Relaxed structures: Ru(0001) on LiGaO2(010) (β-NaFeO2 structure)

The metal film is strained to fit the substrate, and the learned potential PET-MAD placed it. DFT then relaxed the substrate's upper half and the film's two nearest planes, with the rest of the film rigid.

The substrate's slab alone (24 Ga, 24 Li and 48 O atoms), relaxed in r2SCAN+rVV10:
96
Lattice="4.9863 5.373 0 -9.9726 5.373 0 0 0 30.7932" pbc="T T F"
O -4.338 4.988 5.5
O 0.648 4.988 5.5
O -4.338 10.361 5.5
Li -7.501 4.929 5.558
Li -2.515 4.929 5.558
Li 2.471 4.929 5.558
O -1.803 3.109 5.654
O -6.789 8.482 5.654
O -1.803 8.482 5.654
Ga -5.042 3.453 5.855
Ga -0.056 3.453 5.855
Ga -5.042 8.826 5.855
Li 0.06 0.525 7.061
Ga -2.461 2.236 7.132
O -4.309 2.325 7.083
O 0.677 2.325 7.083
Li -4.926 5.898 7.061
Li 0.06 5.898 7.061
Ga -7.447 7.609 7.132
Ga -2.461 7.609 7.132
O -4.309 7.698 7.083
O -6.891 5.863 7.204
O -1.905 5.863 7.204
O 3.082 5.863 7.204
O -1.908 3.174 8.642
O -6.894 8.547 8.642
O -1.908 8.547 8.642
Ga -7.452 4.931 8.702
Ga -2.466 4.931 8.702
Ga 2.52 4.931 8.702
Li -4.935 3.132 8.771
Li 0.051 3.132 8.771
O -4.317 5.002 8.779
O 0.669 5.002 8.779
Li -4.935 8.505 8.771
O -4.317 10.375 8.779
O -6.808 5.753 10.229
O -1.821 5.753 10.229
O 3.165 5.753 10.229
Ga 0.029 0.447 10.305
Li -2.443 2.248 10.294
Ga -4.957 5.82 10.305
Ga 0.029 5.82 10.305
Li -7.429 7.621 10.294
Li -2.443 7.621 10.294
O 0.58 2.203 10.372
O -4.407 7.576 10.372
O 0.58 7.576 10.372
O -4.407 4.89 11.807
O 0.58 4.89 11.807
O -4.407 10.263 11.807
Ga -4.957 3.134 11.875
Ga 0.029 3.134 11.875
Li -7.429 4.934 11.885
Li -2.443 4.934 11.885
Li 2.543 4.934 11.885
Ga -4.957 8.507 11.875
O -1.821 3.066 11.95
O -6.808 8.439 11.95
O -1.821 8.439 11.95
Li 0.051 0.445 13.408
O 0.668 2.315 13.4
Li -4.935 5.818 13.408
Li 0.051 5.818 13.408
O -4.318 7.688 13.4
O 0.668 7.688 13.4
Ga -2.466 2.244 13.478
O -6.895 5.86 13.537
O -1.908 5.86 13.537
O 3.078 5.86 13.537
Ga -7.452 7.617 13.478
Ga -2.466 7.617 13.478
O -1.905 3.176 14.975
Ga -7.447 4.923 15.047
Ga -2.461 4.923 15.047
Ga 2.526 4.923 15.047
O -6.892 8.549 14.975
O -1.906 8.549 14.975
Li -4.926 3.211 15.118
Li 0.06 3.211 15.118
O -9.296 5.012 15.095
O -4.31 5.012 15.095
O 0.677 5.012 15.095
Li -4.926 8.584 15.118
Ga -0.056 0.766 16.323
Ga -5.042 6.139 16.323
Ga -0.055 6.139 16.323
O -6.789 5.795 16.523
O -1.803 5.795 16.523
O 3.183 5.795 16.523
Li -2.515 2.242 16.62
Li -7.502 7.615 16.62
Li -2.515 7.615 16.62
O 0.647 2.301 16.679
O -4.339 7.674 16.679
O 0.647 7.674 16.679

The strained film alone (52 Ru atoms), relaxed in r2SCAN+rVV10:
52
Lattice="4.9863 5.373 0 -9.9726 5.373 0 0 0 30.7932" pbc="T T F"
Ru 0.042 1.391 19.017
Ru -4.177 3.044 19.017
Ru -1.492 3.457 19.017
Ru 1.193 3.871 19.017
Ru 3.878 4.284 19.017
Ru -8.396 4.697 19.017
Ru -5.711 5.111 19.017
Ru -3.026 5.524 19.017
Ru -0.342 5.937 19.017
Ru 2.343 6.351 19.017
Ru -7.246 7.177 19.017
Ru -4.561 7.591 19.017
Ru -1.876 8.004 19.017
Ru -2.733 2.518 21.083
Ru -0.048 2.931 21.083
Ru 2.637 3.344 21.083
Ru -6.952 4.171 21.083
Ru -4.267 4.584 21.083
Ru -1.583 4.998 21.083
Ru 1.102 5.411 21.083
Ru 3.787 5.824 21.083
Ru -8.487 6.238 21.083
Ru -5.802 6.651 21.083
Ru -3.117 7.064 21.083
Ru -0.432 7.477 21.083
Ru -4.651 9.131 21.083
Ru 0.049 1.398 23.224
Ru -4.17 3.051 23.224
Ru -1.485 3.464 23.224
Ru 1.2 3.877 23.224
Ru 3.885 4.291 23.224
Ru -8.389 4.704 23.224
Ru -5.704 5.117 23.224
Ru -3.019 5.531 23.224
Ru -0.334 5.944 23.224
Ru 2.351 6.357 23.224
Ru -7.238 7.184 23.224
Ru -4.553 7.597 23.224
Ru -1.868 8.01 23.224
Ru -2.763 2.5 25.352
Ru -0.078 2.913 25.352
Ru 2.606 3.326 25.352
Ru -6.983 4.153 25.352
Ru -4.298 4.566 25.352
Ru -1.613 4.979 25.352
Ru 1.072 5.393 25.352
Ru 3.757 5.806 25.352
Ru -8.517 6.219 25.352
Ru -5.832 6.633 25.352
Ru -3.147 7.046 25.352
Ru -0.462 7.459 25.352
Ru -4.681 9.113 25.352
